Relaxed structures from a DFT study of these cases:
- Ge on Ga's site near the interface of amorphous Al2O3 on amorphous InGaZnO4
- Ge on Ga's site with added H near the interface of amorphous Al2O3 on amorphous InGaZnO4

They can include metastable forms and reference structures, such as a clean host or a free molecule. Learned potentials proposed many of the starting structures, and made any amorphous part.

A periodic cell (Al52Ga19GeHIn20O158Zn20, charge +2), relaxed in r2SCAN:
271
Lattice="11 0 0 0 11 0 0 0 25.6374" pbc="T T T"
O 7.578 9.477 0.236
Ga 8.298 3.745 0.311
O 0.272 9.918 0.254
In 2.583 3.951 0.489
Zn 6.933 0.247 0.652
Zn 3.543 0.528 0.658
O 5.712 7.187 0.668
Ga 5.706 5.305 1.07
O 8.98 5.314 1.11
In 10.95 6.141 1.14
In 3.579 7.508 1.079
O 1.389 7.716 1.138
In 9.412 9.08 1.064
O 5.861 3.228 1.175
O 3.852 5.378 1.342
O 3.103 2.197 1.63
O 9.078 2.654 1.617
Zn 10.98 2.9 1.632
O 3.347 9.811 1.596
O 0.422 0.981 1.753
Zn 1.472 9.64 1.836
O 0.933 4.478 2.174
O 5.831 0.264 2.347
O 8.815 10.586 2.492
Ga 5.786 2.094 2.55
O 9.648 7.531 2.559
O 6.421 5.549 2.878
Zn 8.488 5.782 2.97
Ga 10.382 0.314 3.093
O 4.324 7.704 3.085
Ga 2.837 2.013 3.416
Zn 8.813 2.878 3.5
O 0.413 9.736 3.498
In 4.298 9.881 3.475
O 1.087 6.733 3.73
O 7.133 2.073 3.827
O 4.595 2.687 3.878
Zn 4.999 4.675 3.923
Ga 1.379 4.888 3.939
Ga 10.76 7.989 3.968
In 7.396 10.902 4.123
O 2.938 0.367 4.175
O 9.349 4.515 4.311
Zn 2.912 7.125 4.271
In 6.076 7.322 4.253
O 1.657 3.016 4.365
O 10.104 1.48 4.501
O 6.044 9.378 4.478
O 3.241 5.189 4.565
Zn 1.616 10.192 5.014
O 7.938 6.878 5.062
O 2.972 8.839 5.132
Ga 5.713 2.37 5.459
O 8.769 10.082 5.526
Zn 0.036 3.03 5.586
O 6.22 4.177 5.556
O 10.684 8.153 5.78
O 6.606 0.874 5.942
O 0.852 4.91 5.863
In 8.293 4.98 6.029
O 5.089 6.842 6.098
In 2.751 3.977 6.318
In 9.765 0.602 6.492
O 4.132 2.296 6.563
In 8.693 8.245 6.59
Zn 0.357 6.551 6.68
O 0.844 10.767 6.717
In 3.905 8.299 6.915
Zn 2.709 0.912 7.042
O 9.617 2.742 7.005
O 1.426 2.501 7.128
Zn 5.513 5.26 7.118
O 4.184 10.398 7.293
O 9.489 6.285 7.372
O 1.769 7.688 7.608
In 6.382 10.816 7.661
Ga 0.817 9.295 7.845
O 7.092 8.809 7.859
O 3.956 4.487 7.985
O 7.351 4.613 7.966
O 8.429 0.471 8.149
In 8.036 2.62 8.537
Ga 4.372 2.699 8.518
O 6.052 1.899 8.648
O 10.132 9.071 8.611
In 0.229 3.041 8.752
Zn 8.859 5.527 9.034
O 4.248 8.319 9.026
O 3.296 1.16 9.081
H 6.521 5.477 9.116
Ga 3.887 10.225 9.171
O 1.975 9.741 9.333
O 5.805 6.076 9.441
O 10.938 1.11 9.483
Zn 2.24 7.639 9.562
O 9.465 3.798 9.675
In 6.313 8.188 9.686
O 5.686 10.391 9.845
O 1.639 3.922 9.996
In 9.338 10.96 9.984
Zn 1.623 0.502 10.067
Ga 10.018 7.969 10.13
O 8.353 7.074 10.212
O 4.465 3.377 10.377
O 0.464 6.904 10.357
Ga 4.554 5.202 10.543
Zn 6.076 1.276 10.554
O 8.03 1.532 10.579
O 3.229 6.553 10.799
Ga 2.787 2.978 11.168
O 9.775 9.411 11.306
In 1.056 5.287 11.599
O 2.133 1.365 11.677
In 9.146 2.787 11.795
O 3.421 9.234 11.87
Zn 7.963 6.344 12.043
O 5.843 8.389 11.986
Ge 4.218 7.469 12.06
O 5.186 1.199 12.233
O 5.246 5.919 12.158
O 10.913 3.626 12.295
O 2.806 4.298 12.432
O 8.085 4.541 12.384
Zn 5.007 10.313 12.408
O 10.097 0.989 12.768
Ga 0.913 1.245 13.044
Ga 9.848 9.08 13.136
O 8.35 7.853 13.207
O 0.545 8.284 13.419
Ga 2.262 9.117 13.354
O 3.274 7.31 13.517
Zn 4.23 4.801 13.571
O 0.458 5.635 13.618
Ga 5.915 2.018 13.675
O 7.774 2.181 13.697
Ga 6.724 8.418 13.843
O 1.565 10.757 13.91
O 5.847 3.821 14.008
Al 0.04 3.989 14.103
Al 7.715 4.069 14.057
O 6.247 10.172 14.051
O 0.998 2.507 14.322
Al 0.59 6.985 14.666
O 9.513 9.961 14.678
In 9.291 1.085 14.814
O 9.396 3.758 14.844
O 7.469 5.616 15.002
O 3.142 9.224 15.076
O 5.719 7.605 15.227
O 5.301 1.442 15.357
O 4.127 5.704 15.386
Al 3.651 7.51 15.374
O 1.968 6.773 15.693
O 10.194 7.248 15.68
Al 1.998 10.447 15.669
Al 6.165 10.925 15.667
O 3.079 3.425 15.799
Al 5.84 5.7 15.834
O 0.657 4.277 16.023
Al 1.409 2.524 16.074
Al 2.432 5.06 16.099
Al 8.615 6.507 16.09
O 7.798 0.326 16.212
Al 9.844 8.993 16.177
O 2.28 1.021 16.3
O 8.154 8.275 16.325
Al 4.596 2.765 16.404
O 0.524 9.658 16.354
O 10.541 1.877 16.466
Al 9.794 3.561 16.678
O 5.763 4.101 16.755
O 5.516 9.745 16.788
Al 6.51 8.233 16.954
O 8.07 2.789 17.249
O 8.906 5.127 17.185
O 3.94 7.668 17.302
O 6.665 6.405 17.354
Al 7.276 4.296 17.644
O 2.748 10.175 17.669
Al 7.879 1.136 17.785
O 4.303 1.96 17.928
O 2.499 5.222 17.859
Al 4.197 9.312 17.874
O 1.539 2.598 18.043
Al 2.645 1.076 18.144
Al 1.012 9.594 18.066
Al 2.727 6.877 18.367
O 10.154 9.098 18.45
O 10.313 3.513 18.494
O 6.467 0.521 18.646
Al 10.882 1.788 18.636
O 1.369 7.961 18.566
O 9.322 0.8 18.737
Al 1.149 4.306 18.668
O 6.735 8.503 18.721
O 0.877 0.21 18.811
O 0.111 5.75 18.872
Al 9.452 5.052 19.214
Al 7.198 6.787 19.159
O 7.464 4.752 19.336
O 8.94 6.847 19.302
Al 10.692 7.439 19.255
Al 5.117 1.521 19.478
O 4.546 9.345 19.646
Al 9.471 10.284 19.63
Al 6.374 9.969 19.812
O 3.34 0.895 19.879
O 3.453 6.739 19.965
O 0.446 1.918 20.43
O 1.87 4.246 20.357
O 5.943 6.392 20.355
O 5.994 2.808 20.453
O 7.995 10.171 20.507
Al 0.972 0.2 20.704
Al 6.147 4.627 20.803
Al 4.841 7.764 20.765
O 2.07 9.764 20.841
O 5.565 0.359 20.885
O 9.766 4.725 20.939
O 0.105 7.486 20.984
O 10.454 10.342 21.049
Al 3.755 10.483 20.953
Al 2.943 5.474 21.082
Al 1.285 2.993 21.484
O 6.199 8.785 21.464
O 4.376 4.574 21.644
Al 6.603 1.665 21.823
Al 0.048 5.795 21.813
Al 1.661 8.18 21.773
O 3.607 8.246 22.02
Al 7.593 9.619 22.142
O 1.812 6.287 22.165
O 8.271 2.346 22.251
O 7.19 4.859 22.306
Al 8.878 4.199 22.394
O 0.987 0.479 22.516
O 2.684 2.46 22.506
O 0.413 3.969 22.635
O 3.861 10.937 22.761
Al 4.139 3.367 22.921
Al 10.605 10.243 22.857
O 6.989 0.106 23.01
O 9.065 9.083 22.988
O 5.61 2.4 23.128
O 9.784 5.947 23.093
Al 2.456 0.853 23.303
O 0.766 8.867 23.275
O 5.028 6.445 23.613
Al 4.145 7.914 23.645
Al 6.583 5.765 23.712
Al 5.347 10.834 23.739
Al 9.279 7.469 23.766
Al 8.708 1.724 23.871
O 10.002 0.532 24.185
O 9.312 3.545 24.217
O 7.582 7.172 24.198
Al 0.1 3.934 24.333
O 5.361 9.13 24.259
O 4.066 3.484 24.689
O 2.829 8.053 24.777
O 2.135 0.527 24.962
Al 5.717 2.65 25.018
Al 1.046 8.405 25.013
O 6.701 4.613 25.102
O 5.196 0.815 25.23
O 7.504 1.952 25.181
O 1.006 5.148 25.207
O 10.268 7.668 25.234
Al 6.56 8.225 25.207
O 0.583 2.579 25.352
Al 0.435 0.746 25.506

A periodic cell (Al52Ga19GeHIn20O158Zn20, charge +2), relaxed in HSE06:
271
Lattice="11 0 0 0 11 0 0 0 25.6374" pbc="T T T"
O 7.564 9.466 0.207
O 0.239 9.895 0.21
Ga 8.294 3.745 0.29
In 2.578 3.946 0.493
O 5.676 7.191 0.616
Zn 6.916 0.23 0.66
Zn 3.521 0.545 0.652
Ga 5.677 5.309 1.047
In 3.563 7.517 1.048
In 9.389 9.066 1.028
O 8.983 5.309 1.071
In 10.95 6.121 1.135
O 1.379 7.705 1.106
O 5.825 3.221 1.161
O 3.827 5.392 1.295
O 3.048 2.197 1.644
O 9.066 2.663 1.598
Zn 10.975 2.873 1.591
O 3.312 9.833 1.603
O 0.377 0.942 1.709
Zn 1.434 9.645 1.798
O 0.915 4.449 2.171
O 5.815 0.289 2.344
O 9.63 7.532 2.498
O 8.77 10.571 2.458
Ga 5.784 2.113 2.555
O 6.372 5.571 2.834
Zn 8.436 5.797 2.912
O 4.285 7.708 3.048
Ga 10.336 0.292 3.056
Ga 2.83 2.013 3.437
Zn 8.835 2.859 3.493
O 0.375 9.723 3.465
In 4.234 9.885 3.478
O 1.026 6.694 3.677
O 7.132 2.091 3.823
O 4.583 2.68 3.878
Zn 4.968 4.69 3.929
Ga 10.725 7.971 3.918
Ga 1.316 4.862 3.953
In 7.341 10.91 4.093
O 2.9 0.375 4.222
O 9.336 4.538 4.24
Zn 2.85 7.102 4.184
In 6.013 7.333 4.238
O 1.644 3.01 4.385
O 5.988 9.389 4.429
O 10.104 1.453 4.469
O 3.193 5.184 4.559
O 7.891 6.884 4.963
Zn 1.544 10.168 5.011
O 2.894 8.808 5.066
Ga 5.733 2.439 5.46
O 6.161 4.25 5.504
O 8.706 10.079 5.475
Zn 0.116 2.958 5.654
O 10.615 8.126 5.715
O 6.565 0.901 5.922
O 0.842 4.92 5.892
In 8.301 5.005 5.931
O 5.047 6.849 6.078
In 2.77 4.048 6.339
In 9.747 0.541 6.446
In 8.634 8.218 6.494
O 4.164 2.401 6.597
Zn 0.268 6.563 6.706
O 0.794 10.742 6.728
In 3.82 8.299 6.836
Zn 2.751 0.944 6.972
O 9.751 2.606 7.04
O 1.52 2.553 7.196
Zn 5.703 5.382 7.227
O 4.116 10.405 7.191
O 9.38 6.324 7.357
O 1.694 7.699 7.628
In 6.398 10.807 7.608
O 7.459 4.417 7.743
O 7.064 8.8 7.743
Ga 0.814 9.323 7.928
O 3.996 4.548 8.037
O 8.449 0.426 8.127
Ga 4.408 2.632 8.535
In 8.097 2.556 8.518
O 6.095 1.906 8.675
O 10.151 9.081 8.711
In 0.214 3.056 8.771
O 4.136 8.318 8.91
O 3.314 1.141 9.049
Zn 8.532 5.518 9.004
Ga 3.877 10.235 9.071
O 5.94 6.074 9.228
O 1.982 9.783 9.376
In 6.226 8.118 9.506
O 10.946 1.171 9.61
Zn 2.264 7.655 9.602
O 5.687 10.385 9.642
O 9.43 3.802 9.657
Ga 4.449 5.208 9.786
In 9.397 10.898 9.95
O 1.601 3.99 10.027
Zn 1.666 0.589 10.053
Ga 10.006 7.908 10.188
O 4.411 3.428 10.337
O 8.375 7.024 10.266
Zn 6.16 1.151 10.53
O 0.555 6.97 10.471
O 8.107 1.452 10.585
O 3.43 6.468 10.742
Ga 2.783 3.109 11.205
O 9.8 9.389 11.34
O 5.623 8.428 11.565
O 2.186 1.443 11.716
In 0.975 5.292 11.657
In 9.176 2.78 11.761
Zn 7.657 6.279 12.047
Ge 4.507 7.146 12.015
O 3.311 9.994 12.034
H 3.043 10.938 12.029
O 5.383 1.057 12.264
O 10.944 3.586 12.339
O 8.164 4.489 12.445
O 5.61 5.875 12.364
O 2.762 4.367 12.526
Zn 5.265 10.14 12.518
O 10.123 1 12.835
Ga 0.921 1.299 13.071
Ga 9.867 9.021 13.139
O 8.358 7.805 13.214
O 3.449 7.569 13.326
Ga 2.284 9.178 13.387
Zn 4.359 4.669 13.476
O 0.585 8.294 13.485
Ga 6.008 1.93 13.708
O 0.344 5.657 13.659
O 7.84 2.13 13.792
O 1.511 10.794 13.974
O 5.901 3.722 14.077
Al 0.039 3.989 14.149
Al 7.771 4.015 14.09
O 6.364 10.057 14.19
O 1.03 2.535 14.364
Ga 7.182 8.44 14.425
Al 0.557 6.989 14.715
O 9.455 9.867 14.71
In 9.334 1.021 14.84
O 9.421 3.761 14.915
O 7.486 5.576 15.044
O 3.125 9.217 15.113
O 4.146 5.697 15.281
Al 3.71 7.514 15.313
O 5.723 7.561 15.333
O 5.334 1.388 15.39
O 2.026 6.763 15.596
Al 1.991 10.461 15.688
O 3.118 3.411 15.822
Al 5.839 5.655 15.819
O 10.178 7.247 15.797
Al 6.198 10.9 15.762
Al 1.443 2.534 16.099
O 0.705 4.283 16.054
Al 2.478 5.054 16.059
Al 8.611 6.432 16.158
O 8.035 8.247 16.221
O 7.843 0.279 16.277
O 2.304 1.023 16.326
Al 9.856 8.994 16.264
Al 4.621 2.732 16.411
O 0.522 9.671 16.363
O 10.551 1.851 16.487
Al 9.78 3.508 16.713
O 5.749 4.093 16.781
O 5.519 9.717 16.854
Al 6.393 8.131 17.04
O 8.922 5.078 17.242
O 8.053 2.775 17.289
O 3.974 7.651 17.319
O 6.717 6.335 17.39
Al 7.26 4.289 17.675
O 2.737 10.169 17.681
Al 7.892 1.126 17.825
O 2.517 5.233 17.826
O 4.323 1.937 17.94
Al 4.172 9.305 17.893
O 1.557 2.583 18.059
Al 1.023 9.59 18.064
Al 2.666 1.073 18.155
Al 2.737 6.869 18.367
O 10.106 9.077 18.372
O 10.332 3.485 18.506
O 1.36 7.948 18.539
Al 1.169 4.299 18.632
O 6.474 0.497 18.66
Al 10.899 1.77 18.651
O 0.862 0.183 18.822
O 9.333 0.795 18.765
O 6.741 8.439 18.755
O 0.122 5.727 18.855
Al 9.471 5.019 19.212
Al 7.216 6.729 19.209
Al 10.701 7.404 19.235
O 8.957 6.82 19.287
O 7.462 4.734 19.371
Al 5.122 1.49 19.489
O 4.548 9.323 19.648
Al 9.473 10.264 19.617
Al 6.371 9.938 19.822
O 3.351 0.865 19.876
O 3.455 6.726 19.965
O 1.876 4.24 20.335
O 0.462 1.894 20.437
O 5.936 6.361 20.379
O 5.985 2.784 20.459
O 8.001 10.137 20.494
Al 0.968 0.173 20.708
Al 6.131 4.596 20.826
Al 4.845 7.744 20.773
O 2.067 9.742 20.825
O 5.568 0.333 20.89
O 9.769 4.704 20.935
O 0.111 7.464 20.955
O 10.457 10.297 21.03
Al 3.751 10.452 20.959
Al 2.942 5.461 21.078
Al 1.29 2.994 21.467
O 6.202 8.772 21.454
O 4.36 4.544 21.648
Al 6.597 1.649 21.826
Al 0.05 5.778 21.804
Al 1.655 8.164 21.761
O 3.604 8.254 22.004
O 1.811 6.282 22.149
Al 7.588 9.611 22.137
O 8.256 2.339 22.24
O 7.179 4.842 22.313
Al 8.868 4.196 22.39
O 0.975 0.436 22.511
O 2.667 2.435 22.496
O 0.432 3.977 22.621
Al 10.592 10.213 22.846
O 3.85 10.93 22.753
Al 4.123 3.335 22.921
O 6.988 0.098 22.999
O 9.056 9.065 22.973
O 5.59 2.368 23.126
O 9.773 5.938 23.066
Al 2.438 0.831 23.294
O 0.75 8.834 23.252
O 5.027 6.459 23.564
Al 4.139 7.923 23.631
Al 6.568 5.761 23.709
Al 5.34 10.845 23.726
Al 9.271 7.452 23.753
Al 8.694 1.719 23.857
O 9.979 0.516 24.152
O 9.308 3.54 24.187
O 7.573 7.165 24.179
O 5.356 9.137 24.229
Al 0.098 3.913 24.315
O 4.048 3.46 24.681
O 2.82 8.057 24.756
O 2.117 0.509 24.949
Al 5.704 2.634 25.019
Al 1.027 8.384 24.993
O 6.682 4.616 25.099
O 5.187 0.804 25.226
O 7.493 1.958 25.164
O 0.998 5.11 25.211
O 10.261 7.645 25.212
Al 6.545 8.222 25.174
O 0.557 2.547 25.314
Al 0.409 0.724 25.472
